Relaxed structures from a DFT study of interstitial H at the (211) twin boundary in θ-CuAl2

They can include metastable forms and reference structures, such as a clean host or a free molecule. Learned potentials proposed many of the starting structures, and made any amorphous part.

A periodic cell (Al96Cu48H), relaxed in r2SCAN with the first 24 atoms held:
145
Lattice="6.8402 -4.8015 0 1.689 9.603 0 0 0 28.1067" pbc="T T T"
Cu 1.464 2.077 0.713
Cu 2.308 6.878 0.713
Al 4.456 -0.753 1.02
Al 5.3 4.048 1.02
Al 5.98 -3.622 1.318
Al 6.825 1.18 1.318
Al 1.536 -0.371 1.495
Al 2.381 4.43 1.495
Al 3.8 1.877 1.702
Al 4.644 6.678 1.702
Cu 6.787 -1.255 1.821
Cu 7.631 3.546 1.821
Cu 1.587 2.341 26.371
Cu 2.431 7.142 26.371
Al 5.429 0.671 26.752
Al 6.273 5.473 26.752
Al 0.71 0.084 27.033
Al 1.554 4.885 27.033
Al 2.979 -1.721 27.088
Al 3.823 3.08 27.088
Al 6.177 -1.979 27.387
Al 7.022 2.823 27.387
Cu 3.087 0.707 27.653
Cu 3.932 5.509 27.653
Cu 5.326 0.293 3.057
Cu 6.17 5.095 3.056
Al 1.456 2.052 3.265
Al 2.299 6.853 3.264
Al 5.311 -2.191 3.708
Al 3.005 -0.573 3.675
Al 6.156 2.611 3.709
Al 3.849 4.228 3.675
Al 7.635 -0.092 4.005
Al 8.479 4.711 4.005
Cu 3.806 1.757 4.239
Cu 4.649 6.558 4.239
Cu 2.296 3.215 5.403
Cu 3.139 8.014 5.401
Al 5.301 0.224 5.612
Al 6.145 5.025 5.61
Al 6.8 -2.432 5.928
Al 7.643 2.37 5.928
Al 2.309 0.748 6.052
Al 3.159 5.548 6.059
Al 3.808 -1.894 6.346
Al 4.651 2.908 6.349
Cu 7.647 -0.106 6.559
Cu 8.489 4.695 6.557
Cu 5.3 -3.436 7.725
Cu 6.151 1.37 7.726
Al 2.295 3.151 7.961
Al 3.134 7.948 7.953
Al 6.134 -1.107 8.341
Al 3.802 0.515 8.274
Al 6.976 3.693 8.347
Al 4.642 5.311 8.296
Al 0.802 1.021 8.687
Al 1.656 5.814 8.698
Cu 3.789 -1.959 8.892
Cu 4.638 2.842 8.898
Cu 2.302 -0.508 10.083
Cu 3.145 4.288 10.112
Al 5.274 -3.478 10.251
Al 6.163 1.348 10.262
Al 0.808 3.42 10.542
Al 1.65 8.214 10.535
Al 3.177 1.819 10.733
Al 4.026 6.622 10.761
Al 4.686 -0.759 10.97
Al 5.462 4.012 11.029
Cu 0.781 0.928 11.246
Cu 1.663 5.749 11.272
Cu 6.088 -2.297 12.292
Cu 6.979 2.497 12.328
Al 2.421 -0.474 12.569
Al 3.091 4.1 12.691
Al 7.648 4.835 12.837
Al 6.972 -0.069 12.962
Al 4.731 1.728 13.02
Al 5.513 6.569 13.048
Al 1.465 1.98 13.346
Al 2.297 6.696 13.426
Cu 4.613 -0.688 13.607
Cu 5.413 4.094 13.602
H 3.063 8.273 13.756
Cu 6.213 -2.089 14.76
Cu 7.037 2.71 14.774
Al 3.228 0.773 15.079
Al 4.072 5.54 15.096
Al 1.695 3.609 15.387
Al 6.135 0.36 15.548
Al 6.968 5.181 15.509
Al 2.403 8.399 15.56
Al 3.886 -1.869 15.763
Al 4.718 2.918 15.764
Cu 0.889 1.238 15.87
Cu 1.725 6.034 15.899
Cu 2.36 -0.3 17.111
Cu 3.199 4.5 17.13
Al 6.225 -2.061 17.317
Al 7.055 2.746 17.337
Al 4.682 0.571 17.741
Al 5.535 5.373 17.726
Al 2.367 2.182 17.769
Al 3.224 6.97 17.808
Al 0.041 0.088 18.084
Al 0.884 4.874 18.08
Cu 3.881 -1.758 18.301
Cu 4.721 3.044 18.307
Cu 5.394 -3.212 19.468
Cu 6.239 1.589 19.471
Al 2.387 -0.222 19.671
Al 3.232 4.58 19.68
Al 0.893 2.438 19.998
Al 1.737 7.237 20.01
Al 5.379 -0.747 20.118
Al 6.222 4.058 20.119
Al 3.882 1.894 20.417
Al 4.731 6.7 20.42
Cu 0.048 0.111 20.628
Cu 0.889 4.91 20.632
Cu 2.395 3.441 21.797
Cu 3.242 8.247 21.8
Al 5.405 -3.135 22.024
Al 6.247 1.665 22.024
Al 3.901 -0.498 22.359
Al 1.566 1.117 22.412
Al 4.743 4.304 22.363
Al 2.413 5.917 22.411
Al 6.891 -1.006 22.764
Al 7.736 3.797 22.763
Cu 3.906 1.971 22.964
Cu 4.751 6.774 22.966
Cu 5.397 0.534 24.172
Cu 6.243 5.335 24.171
Al 2.412 3.502 24.327
Al 3.256 8.303 24.328
Al 6.893 -3.394 24.61
Al 7.738 1.408 24.607
Al 4.523 -1.794 24.817
Al 5.367 3.008 24.817
Al 3.068 0.801 25.092
Al 3.914 5.603 25.093
Cu 6.905 -0.911 25.313
Cu 7.749 3.89 25.313

A periodic cell (Al96Cu48H), relaxed in r2SCAN with the first 24 atoms held:
145
Lattice="6.8402 -4.8015 0 1.689 9.603 0 0 0 28.1067" pbc="T T T"
Cu 1.464 2.077 0.713
Cu 2.308 6.878 0.713
Al 4.456 -0.753 1.02
Al 5.3 4.048 1.02
Al 5.98 -3.622 1.318
Al 6.825 1.18 1.318
Al 1.536 -0.371 1.495
Al 2.381 4.43 1.495
Al 3.8 1.877 1.702
Al 4.644 6.678 1.702
Cu 6.787 -1.255 1.821
Cu 7.631 3.546 1.821
Cu 1.587 2.341 26.371
Cu 2.431 7.142 26.371
Al 5.429 0.671 26.752
Al 6.273 5.473 26.752
Al 0.71 0.084 27.033
Al 1.554 4.885 27.033
Al 2.979 -1.721 27.088
Al 3.823 3.08 27.088
Al 6.177 -1.979 27.387
Al 7.022 2.823 27.387
Cu 3.087 0.707 27.653
Cu 3.932 5.509 27.653
Cu 5.326 0.289 3.057
Cu 6.171 5.09 3.057
Al 1.455 2.046 3.263
Al 2.298 6.848 3.263
Al 5.31 -2.196 3.709
Al 3.004 -0.583 3.675
Al 6.156 2.606 3.708
Al 3.849 4.22 3.676
Al 7.637 -0.099 4.008
Al 8.481 4.704 4.005
Cu 3.805 1.749 4.235
Cu 4.649 6.548 4.24
Cu 2.296 3.2 5.404
Cu 3.135 8.001 5.401
Al 5.302 0.212 5.607
Al 6.142 5.01 5.611
Al 6.796 -2.443 5.93
Al 7.643 2.354 5.931
Al 2.305 0.735 6.046
Al 3.159 5.534 6.062
Al 3.808 -1.908 6.344
Al 4.653 2.892 6.35
Cu 7.647 -0.123 6.56
Cu 8.489 4.682 6.559
Cu 5.298 -3.453 7.726
Cu 6.15 1.349 7.726
Al 2.293 3.139 7.957
Al 3.134 7.932 7.956
Al 3.812 0.467 8.242
Al 6.973 3.676 8.346
Al 4.64 5.29 8.299
Al 6.135 -1.129 8.357
Al 0.801 1.002 8.691
Al 1.655 5.8 8.697
Cu 3.785 -1.982 8.887
Cu 4.643 2.823 8.907
Cu 2.3 -0.537 10.106
Cu 3.144 4.267 10.127
Al 5.289 -3.49 10.262
Al 6.144 1.285 10.256
Al 1.646 8.212 10.543
Al 3.099 1.783 10.561
Al 0.803 3.408 10.577
Al 4.009 6.601 10.743
Al 4.637 -0.824 11.008
Al 5.473 4.036 11.027
Cu 0.798 0.924 11.263
Cu 1.636 5.737 11.252
H 3.62 1.914 12.163
Cu 6.086 -2.335 12.321
Cu 6.947 2.494 12.288
Al 2.246 -0.656 12.698
Al 3.086 4.22 12.729
Al 6.985 -0.08 12.977
Al 7.808 4.738 12.965
Al 5.54 6.552 13.035
Al 4.895 1.729 13.252
Al 2.341 6.819 13.338
Al 1.431 1.988 13.376
Cu 4.588 -0.691 13.593
Cu 5.432 4.136 13.599
Cu 6.208 -2.052 14.78
Cu 7.054 2.742 14.765
Al 3.2 0.771 15.073
Al 4.077 5.597 15.095
Al 1.703 3.645 15.374
Al 2.529 8.454 15.386
Al 6.983 5.197 15.546
Al 6.163 0.381 15.575
Al 3.884 -1.849 15.765
Al 4.727 2.955 15.783
Cu 0.878 1.282 15.904
Cu 1.742 6.084 15.884
Cu 2.358 -0.266 17.119
Cu 3.201 4.531 17.118
Al 6.224 -2.02 17.335
Al 7.075 2.778 17.329
Al 4.682 0.599 17.741
Al 5.529 5.398 17.739
Al 2.37 2.216 17.77
Al 3.217 7.018 17.767
Al 0.045 0.114 18.076
Al 0.894 4.916 18.075
Cu 3.877 -1.733 18.303
Cu 4.724 3.069 18.307
Cu 5.393 -3.187 19.472
Cu 6.242 1.615 19.471
Al 2.387 -0.196 19.674
Al 3.233 4.606 19.675
Al 0.892 2.459 20.002
Al 1.739 7.261 19.999
Al 5.381 -0.721 20.118
Al 6.227 4.079 20.12
Al 3.887 1.918 20.417
Al 4.729 6.721 20.416
Cu 0.049 0.133 20.628
Cu 0.893 4.934 20.629
Cu 2.398 3.462 21.795
Cu 3.242 8.263 21.795
Al 5.403 -3.12 22.025
Al 6.248 1.682 22.025
Al 3.901 -0.485 22.358
Al 1.567 1.134 22.411
Al 4.745 4.315 22.36
Al 2.412 5.936 22.411
Al 6.893 -0.99 22.762
Al 7.737 3.812 22.762
Cu 3.905 1.984 22.965
Cu 4.751 6.786 22.964
Cu 5.398 0.542 24.171
Cu 6.242 5.344 24.172
Al 2.41 3.508 24.327
Al 3.253 8.31 24.327
Al 6.894 -3.389 24.607
Al 7.738 1.413 24.608
Al 4.525 -1.787 24.815
Al 5.368 3.015 24.815
Al 3.069 0.808 25.09
Al 3.912 5.608 25.09
Cu 6.904 -0.908 25.313
Cu 7.748 3.895 25.314

A periodic cell (Al96Cu48H), relaxed in r2SCAN with the first 24 atoms held:
145
Lattice="6.8402 -4.8015 0 1.689 9.603 0 0 0 28.1067" pbc="T T T"
Cu 1.464 2.077 0.713
Cu 2.308 6.878 0.713
Al 4.456 -0.753 1.02
Al 5.3 4.048 1.02
Al 5.98 -3.622 1.318
Al 6.825 1.18 1.318
Al 1.536 -0.371 1.495
Al 2.381 4.43 1.495
Al 3.8 1.877 1.702
Al 4.644 6.678 1.702
Cu 6.787 -1.255 1.821
Cu 7.631 3.546 1.821
Cu 1.587 2.341 26.371
Cu 2.431 7.142 26.371
Al 5.429 0.671 26.752
Al 6.273 5.473 26.752
Al 0.71 0.084 27.033
Al 1.554 4.885 27.033
Al 2.979 -1.721 27.088
Al 3.823 3.08 27.088
Al 6.177 -1.979 27.387
Al 7.022 2.823 27.387
Cu 3.087 0.707 27.653
Cu 3.932 5.509 27.653
Cu 5.321 0.292 3.055
Cu 6.166 5.094 3.056
Al 1.45 2.05 3.263
Al 2.295 6.852 3.263
Al 5.305 -2.192 3.705
Al 2.999 -0.576 3.676
Al 6.149 2.61 3.706
Al 3.844 4.226 3.675
Al 7.629 -0.091 4.005
Al 8.473 4.71 4.006
Cu 3.798 1.755 4.236
Cu 4.643 6.557 4.237
Cu 2.284 3.211 5.399
Cu 3.129 8.012 5.401
Al 5.29 0.221 5.608
Al 6.133 5.021 5.609
Al 6.787 -2.437 5.929
Al 7.631 2.365 5.927
Al 2.298 0.745 6.052
Al 3.143 5.546 6.052
Al 3.797 -1.896 6.345
Al 4.639 2.903 6.345
Cu 7.631 -0.11 6.558
Cu 8.475 4.691 6.557
Cu 5.285 -3.44 7.725
Cu 6.129 1.362 7.725
Al 2.277 3.143 7.953
Al 3.122 7.946 7.955
Al 6.112 -1.113 8.345
Al 3.781 0.505 8.284
Al 6.956 3.689 8.342
Al 4.627 5.307 8.286
Al 0.792 1.014 8.686
Al 1.636 5.815 8.687
Cu 3.774 -1.962 8.892
Cu 4.618 2.838 8.891
Cu 2.283 -0.519 10.097
Cu 3.127 4.28 10.095
Al 5.271 -3.48 10.256
Al 6.116 1.318 10.256
Al 0.787 3.409 10.537
Al 1.635 8.208 10.53
Al 3.154 1.809 10.739
Al 3.997 6.608 10.737
Al 4.614 -0.787 11.016
Al 5.458 4.015 11.01
Cu 0.778 0.927 11.24
Cu 1.625 5.73 11.241
Cu 6.094 -2.327 12.311
Cu 6.942 2.483 12.296
Al 2.25 -0.65 12.678
Al 3.093 4.156 12.676
Al 6.961 -0.06 12.936
Al 7.808 4.734 12.942
Al 4.706 1.748 12.998
Al 5.536 6.548 13.001
Al 1.503 1.995 13.311
Al 2.343 6.807 13.322
Cu 4.587 -0.679 13.57
Cu 5.433 4.124 13.569
Cu 7.071 2.785 14.744
Cu 6.246 -1.993 14.756
Al 3.224 0.788 15.049
Al 4.062 5.577 15.046
Al 1.761 3.664 15.303
Al 2.535 8.483 15.358
Al 6.13 0.453 15.485
Al 6.987 5.228 15.501
Al 3.836 -1.84 15.7
Al 4.734 2.962 15.739
Cu 0.913 1.324 15.874
Cu 1.731 6.095 15.858
Cu 2.371 -0.264 17.094
Cu 3.211 4.541 17.1
Al 6.083 -2.124 17.222
Al 7.073 2.859 17.293
Al 4.704 0.61 17.704
Al 5.538 5.413 17.72
Al 2.425 2.197 17.766
Al 3.229 7.043 17.751
H 7.262 -1.212 17.949
Al 0.086 0.152 18.068
Al 0.988 5.147 18.077
Cu 3.89 -1.72 18.295
Cu 4.747 3.083 18.287
Cu 5.418 -3.175 19.469
Cu 6.245 1.616 19.465
Al 2.404 -0.205 19.673
Al 3.24 4.587 19.667
Al 0.936 2.422 20.039
Al 1.757 7.263 19.999
Al 5.385 -0.72 20.138
Al 6.24 4.086 20.108
Al 3.908 1.918 20.419
Al 4.743 6.708 20.412
Cu 0.058 0.117 20.63
Cu 0.904 4.92 20.622
Cu 2.418 3.458 21.808
Cu 3.254 8.251 21.797
Al 5.414 -3.128 22.024
Al 6.261 1.671 22.025
Al 3.904 -0.489 22.37
Al 1.584 1.122 22.421
Al 4.763 4.308 22.357
Al 2.42 5.928 22.407
Al 6.905 -0.995 22.761
Al 7.747 3.803 22.763
Cu 3.92 1.98 22.973
Cu 4.758 6.776 22.965
Cu 5.406 0.538 24.177
Cu 6.251 5.341 24.17
Al 2.421 3.503 24.333
Al 3.261 8.303 24.327
Al 6.9 -3.393 24.606
Al 7.744 1.409 24.607
Al 4.527 -1.789 24.817
Al 5.375 3.011 24.82
Al 3.073 0.804 25.091
Al 3.919 5.609 25.091
Cu 6.91 -0.911 25.312
Cu 7.753 3.892 25.313

A periodic cell (Al96Cu48H), relaxed in r2SCAN with the first 24 atoms held:
145
Lattice="6.8402 -4.8015 0 1.689 9.603 0 0 0 28.1067" pbc="T T T"
Cu 1.464 2.077 0.713
Cu 2.308 6.878 0.713
Al 4.456 -0.753 1.02
Al 5.3 4.048 1.02
Al 5.98 -3.622 1.318
Al 6.825 1.18 1.318
Al 1.536 -0.371 1.495
Al 2.381 4.43 1.495
Al 3.8 1.877 1.702
Al 4.644 6.678 1.702
Cu 6.787 -1.255 1.821
Cu 7.631 3.546 1.821
Cu 1.587 2.341 26.371
Cu 2.431 7.142 26.371
Al 5.429 0.671 26.752
Al 6.273 5.473 26.752
Al 0.71 0.084 27.033
Al 1.554 4.885 27.033
Al 2.979 -1.721 27.088
Al 3.823 3.08 27.088
Al 6.177 -1.979 27.387
Al 7.022 2.823 27.387
Cu 3.087 0.707 27.653
Cu 3.932 5.509 27.653
Cu 5.327 0.287 3.058
Cu 6.17 5.091 3.057
Al 1.455 2.044 3.263
Al 2.299 6.85 3.263
Al 5.314 -2.198 3.712
Al 3.003 -0.581 3.674
Al 6.156 2.605 3.707
Al 3.851 4.22 3.672
Al 7.639 -0.1 4.001
Al 8.479 4.703 4.007
Cu 3.807 1.748 4.234
Cu 4.651 6.55 4.239
Cu 2.299 3.202 5.394
Cu 3.137 8.001 5.4
Al 5.301 0.211 5.608
Al 6.144 5.012 5.609
Al 6.803 -2.454 5.924
Al 7.642 2.354 5.931
Al 2.303 0.738 6.046
Al 3.162 5.536 6.057
Al 4.652 2.892 6.348
Al 3.805 -1.908 6.35
Cu 7.652 -0.119 6.545
Cu 8.487 4.676 6.558
Cu 5.293 -3.458 7.729
Cu 6.139 1.34 7.727
Al 2.298 3.14 7.954
Al 3.138 7.936 7.96
Al 6.158 -1.154 8.316
Al 3.782 0.507 8.272
Al 6.976 3.686 8.342
Al 4.64 5.308 8.3
Al 0.801 1.003 8.693
Al 1.657 5.792 8.688
Cu 3.797 -1.953 8.9
Cu 4.622 2.834 8.902
Cu 2.289 -0.507 10.106
Cu 3.149 4.299 10.116
Al 6.251 1.554 10.216
Al 5.304 -3.464 10.268
H 5.537 0.111 10.494
Al 0.834 3.386 10.547
Al 1.645 8.229 10.561
Al 3.143 1.835 10.775
Al 4.004 6.617 10.77
Al 4.459 -0.937 11.143
Al 5.462 4.064 11.061
Cu 0.783 0.921 11.274
Cu 1.625 5.735 11.268
Cu 6.12 -2.298 12.326
Cu 6.936 2.486 12.348
Al 3.108 4.175 12.706
Al 2.228 -0.627 12.75
Al 7.029 -0.069 13.038
Al 7.811 4.758 12.994
Al 4.688 1.781 13.078
Al 5.561 6.555 13.07
Al 1.519 2.009 13.347
Al 2.351 6.814 13.349
Cu 4.614 -0.654 13.614
Cu 5.441 4.136 13.622
Cu 6.214 -2.061 14.78
Cu 7.056 2.748 14.784
Al 3.226 0.784 15.1
Al 4.069 5.591 15.096
Al 1.693 3.644 15.405
Al 2.537 8.447 15.396
Al 6.14 0.398 15.573
Al 6.987 5.2 15.565
Al 3.884 -1.845 15.77
Al 4.725 2.958 15.775
Cu 0.893 1.28 15.893
Cu 1.737 6.081 15.888
Cu 2.358 -0.267 17.128
Cu 3.203 4.538 17.13
Al 6.23 -2.023 17.334
Al 7.072 2.778 17.332
Al 4.681 0.602 17.749
Al 5.527 5.404 17.748
Al 2.37 2.219 17.779
Al 3.216 7.02 17.778
Al 0.049 0.115 18.079
Al 0.894 4.917 18.08
Cu 3.882 -1.728 18.31
Cu 4.725 3.074 18.311
Cu 5.397 -3.184 19.473
Cu 6.241 1.617 19.473
Al 2.388 -0.192 19.681
Al 3.233 4.609 19.682
Al 0.893 2.464 20.005
Al 1.738 7.264 20.003
Al 5.384 -0.719 20.123
Al 6.227 4.083 20.124
Al 3.886 1.922 20.422
Al 4.73 6.724 20.419
Cu 0.049 0.136 20.631
Cu 0.893 4.938 20.632
Cu 2.396 3.464 21.8
Cu 3.241 8.266 21.799
Al 5.404 -3.118 22.027
Al 6.248 1.683 22.028
Al 3.899 -0.483 22.364
Al 1.567 1.137 22.415
Al 4.742 4.319 22.365
Al 2.412 5.939 22.414
Al 6.892 -0.988 22.764
Al 7.737 3.815 22.763
Cu 3.906 1.986 22.968
Cu 4.75 6.787 22.965
Cu 5.399 0.544 24.173
Cu 6.242 5.346 24.173
Al 2.41 3.51 24.33
Al 3.254 8.311 24.329
Al 6.892 -3.387 24.61
Al 7.737 1.414 24.61
Al 4.523 -1.784 24.817
Al 5.368 3.017 24.819
Al 3.07 0.807 25.091
Al 3.914 5.611 25.091
Cu 6.904 -0.906 25.315
Cu 7.748 3.896 25.314

A periodic cell (Al96Cu48H), relaxed in r2SCAN with the first 24 atoms held:
145
Lattice="6.8402 -4.8015 0 1.689 9.603 0 0 0 28.1067" pbc="T T T"
Cu 1.464 2.077 0.713
Cu 2.308 6.878 0.713
Al 4.456 -0.753 1.02
Al 5.3 4.048 1.02
Al 5.98 -3.622 1.318
Al 6.825 1.18 1.318
Al 1.536 -0.371 1.495
Al 2.381 4.43 1.495
Al 3.8 1.877 1.702
Al 4.644 6.678 1.702
Cu 6.787 -1.255 1.821
Cu 7.631 3.546 1.821
Cu 1.587 2.341 26.371
Cu 2.431 7.142 26.371
Al 5.429 0.671 26.752
Al 6.273 5.473 26.752
Al 0.71 0.084 27.033
Al 1.554 4.885 27.033
Al 2.979 -1.721 27.088
Al 3.823 3.08 27.088
Al 6.177 -1.979 27.387
Al 7.022 2.823 27.387
Cu 3.087 0.707 27.653
Cu 3.932 5.509 27.653
Cu 5.323 0.29 3.056
Cu 6.167 5.09 3.057
Al 1.451 2.047 3.264
Al 2.295 6.848 3.264
Al 5.306 -2.195 3.707
Al 3 -0.581 3.677
Al 6.151 2.606 3.709
Al 3.844 4.22 3.677
Al 7.63 -0.096 4.009
Al 8.476 4.706 4.008
Cu 3.8 1.75 4.239
Cu 4.644 6.55 4.238
Cu 2.286 3.204 5.403
Cu 3.13 8.005 5.403
Al 5.29 0.213 5.61
Al 6.136 5.015 5.61
Al 6.789 -2.446 5.929
Al 7.634 2.355 5.932
Al 2.3 0.737 6.053
Al 3.146 5.539 6.056
Al 3.799 -1.906 6.347
Al 4.644 2.897 6.347
Cu 7.634 -0.121 6.564
Cu 8.478 4.682 6.562
Cu 5.29 -3.45 7.729
Cu 6.134 1.348 7.732
Al 2.284 3.133 7.958
Al 3.126 7.931 7.956
Al 3.782 0.492 8.282
Al 6.961 3.675 8.349
Al 4.631 5.294 8.288
Al 6.12 -1.126 8.352
Al 0.797 1 8.692
Al 1.643 5.8 8.696
Cu 3.781 -1.977 8.896
Cu 4.625 2.825 8.889
Cu 2.286 -0.54 10.099
Cu 3.139 4.269 10.104
Al 5.277 -3.498 10.262
Al 6.128 1.305 10.262
Al 0.797 3.393 10.547
Al 1.642 8.19 10.543
Al 3.13 1.793 10.701
Al 4.013 6.592 10.75
Al 4.623 -0.804 11.016
Al 5.478 3.998 11.012
Cu 0.777 0.91 11.245
Cu 1.636 5.71 11.254
Cu 6.1 -2.336 12.311
Cu 6.958 2.457 12.318
Al 2.26 -0.667 12.667
Al 3.108 4.127 12.678
Al 4.714 1.679 12.894
Al 7.005 -0.096 12.983
Al 7.824 4.721 12.967
Al 5.557 6.521 13.024
Al 1.492 1.983 13.331
Al 2.367 6.786 13.332
Cu 4.617 -0.704 13.587
Cu 5.46 4.083 13.573
Cu 6.217 -2.089 14.765
H 3.853 2.162 14.753
Cu 7.087 2.73 14.771
Al 3.187 0.624 15.024
Al 4.07 5.532 15.044
Al 1.661 3.659 15.389
Al 2.552 8.431 15.388
Al 6.182 0.374 15.549
Al 7.024 5.178 15.55
Al 3.896 -1.926 15.758
Al 4.877 3.034 15.85
Cu 0.933 1.276 15.875
Cu 1.772 6.081 15.895
Cu 2.392 -0.27 17.117
Cu 3.22 4.509 17.11
Al 6.243 -2.038 17.316
Al 7.157 2.778 17.366
Al 4.711 0.589 17.727
Al 5.553 5.386 17.74
Al 2.373 2.213 17.785
Al 3.244 7.003 17.777
Al 0.091 0.128 18.078
Al 0.915 4.907 18.075
Cu 3.904 -1.742 18.293
Cu 4.743 3.058 18.313
Cu 5.41 -3.197 19.468
Cu 6.258 1.604 19.466
Al 2.407 -0.208 19.673
Al 3.247 4.598 19.674
Al 0.906 2.456 20.004
Al 1.757 7.257 20.001
Al 5.398 -0.731 20.117
Al 6.243 4.073 20.129
Al 3.897 1.91 20.416
Al 4.744 6.714 20.411
Cu 0.066 0.13 20.63
Cu 0.908 4.93 20.629
Cu 2.409 3.457 21.796
Cu 3.254 8.258 21.795
Al 5.413 -3.124 22.023
Al 6.259 1.676 22.023
Al 3.913 -0.49 22.357
Al 1.576 1.131 22.414
Al 4.754 4.312 22.363
Al 2.421 5.93 22.414
Al 6.903 -0.991 22.761
Al 7.745 3.809 22.76
Cu 3.915 1.979 22.963
Cu 4.758 6.783 22.962
Cu 5.403 0.54 24.17
Cu 6.247 5.343 24.171
Al 2.417 3.506 24.327
Al 3.26 8.307 24.328
Al 6.897 -3.389 24.608
Al 7.742 1.412 24.607
Al 4.527 -1.788 24.819
Al 5.371 3.014 24.818
Al 3.072 0.807 25.09
Al 3.917 5.609 25.089
Cu 6.908 -0.908 25.312
Cu 7.752 3.894 25.312

A periodic cell (Al96Cu48H), relaxed in r2SCAN with the first 24 atoms held:
145
Lattice="6.8402 -4.8015 0 1.689 9.603 0 0 0 28.1067" pbc="T T T"
Cu 1.464 2.077 0.713
Cu 2.308 6.878 0.713
Al 4.456 -0.753 1.02
Al 5.3 4.048 1.02
Al 5.98 -3.622 1.318
Al 6.825 1.18 1.318
Al 1.536 -0.371 1.495
Al 2.381 4.43 1.495
Al 3.8 1.877 1.702
Al 4.644 6.678 1.702
Cu 6.787 -1.255 1.821
Cu 7.631 3.546 1.821
Cu 1.587 2.341 26.371
Cu 2.431 7.142 26.371
Al 5.429 0.671 26.752
Al 6.273 5.473 26.752
Al 0.71 0.084 27.033
Al 1.554 4.885 27.033
Al 2.979 -1.721 27.088
Al 3.823 3.08 27.088
Al 6.177 -1.979 27.387
Al 7.022 2.823 27.387
Cu 3.087 0.707 27.653
Cu 3.932 5.509 27.653
Cu 5.322 0.291 3.058
Cu 6.167 5.092 3.057
Al 1.451 2.048 3.263
Al 2.296 6.85 3.264
Al 5.307 -2.194 3.708
Al 2.999 -0.579 3.677
Al 6.152 2.608 3.708
Al 3.844 4.224 3.677
Al 7.63 -0.094 4.008
Al 8.475 4.708 4.007
Cu 3.799 1.752 4.239
Cu 4.644 6.554 4.239
Cu 2.285 3.206 5.402
Cu 3.13 8.009 5.402
Al 5.289 0.215 5.611
Al 6.134 5.018 5.611
Al 6.788 -2.442 5.932
Al 7.634 2.359 5.933
Al 2.3 0.739 6.056
Al 3.145 5.542 6.056
Al 4.641 2.9 6.349
Al 3.796 -1.903 6.352
Cu 7.632 -0.118 6.561
Cu 8.477 4.686 6.56
Cu 5.287 -3.448 7.732
Cu 6.129 1.354 7.726
Al 2.281 3.136 7.957
Al 3.125 7.938 7.957
Al 6.113 -1.121 8.347
Al 3.783 0.496 8.29
Al 6.959 3.679 8.347
Al 4.627 5.3 8.291
Al 0.797 1.004 8.691
Al 1.638 5.809 8.685
Cu 3.776 -1.976 8.902
Cu 4.622 2.831 8.896
Cu 2.288 -0.532 10.103
Cu 3.133 4.275 10.102
Al 5.275 -3.497 10.266
Al 6.114 1.31 10.259
Al 0.794 3.395 10.538
Al 1.641 8.199 10.537
Al 3.162 1.799 10.747
Al 4.014 6.599 10.769
Al 4.623 -0.801 11.02
Al 5.459 4.005 11.028
Cu 0.789 0.918 11.245
Cu 1.616 5.718 11.229
Cu 6.106 -2.333 12.308
Cu 6.94 2.47 12.308
Al 2.268 -0.658 12.684
Al 3.089 4.138 12.678
Al 7.789 4.737 12.925
Al 6.98 -0.078 12.956
Al 4.707 1.744 13.016
Al 5.567 6.546 13.058
Al 1.502 1.984 13.331
Al 2.335 6.791 13.291
Cu 4.619 -0.678 13.578
Cu 5.437 4.115 13.604
Cu 6.207 -2.085 14.77
Cu 7.084 2.761 14.762
Al 4.008 5.57 15.007
Al 3.239 0.784 15.059
Al 2.67 8.414 15.307
Al 1.696 3.649 15.366
Al 6.157 0.4 15.519
Al 7.204 5.091 15.571
Al 3.884 -1.803 15.732
Al 4.727 2.934 15.741
Cu 0.923 1.285 15.892
Cu 1.737 6.081 15.874
H 5.81 5.688 16.256
Cu 2.383 -0.256 17.12
Cu 3.226 4.535 17.096
Al 6.25 -1.996 17.318
Al 7.103 2.754 17.329
Al 4.703 0.596 17.726
Al 3.238 7.019 17.738
Al 2.388 2.224 17.762
Al 5.489 5.371 17.91
Al 0.088 0.09 18.085
Al 0.92 4.913 18.066
Cu 3.902 -1.74 18.285
Cu 4.745 3.06 18.289
Cu 5.421 -3.191 19.459
Cu 6.255 1.605 19.465
Al 2.415 -0.206 19.676
Al 3.239 4.594 19.673
Al 0.911 2.457 19.996
Al 1.76 7.256 19.986
Al 5.396 -0.727 20.111
Al 6.255 4.046 20.169
Al 3.898 1.917 20.411
Al 4.744 6.721 20.422
Cu 0.068 0.129 20.625
Cu 0.907 4.931 20.624
Cu 2.408 3.458 21.794
Cu 3.254 8.257 21.794
Al 5.417 -3.125 22.024
Al 6.258 1.675 22.025
Al 3.914 -0.492 22.355
Al 1.577 1.13 22.409
Al 4.75 4.311 22.371
Al 2.418 5.933 22.412
Al 6.902 -0.994 22.758
Al 7.751 3.808 22.764
Cu 3.911 1.977 22.962
Cu 4.761 6.78 22.962
Cu 5.402 0.539 24.169
Cu 6.248 5.342 24.175
Al 2.415 3.506 24.327
Al 3.263 8.306 24.327
Al 6.898 -3.39 24.607
Al 7.742 1.41 24.607
Al 4.527 -1.788 24.815
Al 5.372 3.012 24.816
Al 3.072 0.805 25.09
Al 3.917 5.607 25.09
Cu 6.907 -0.909 25.311
Cu 7.753 3.893 25.312
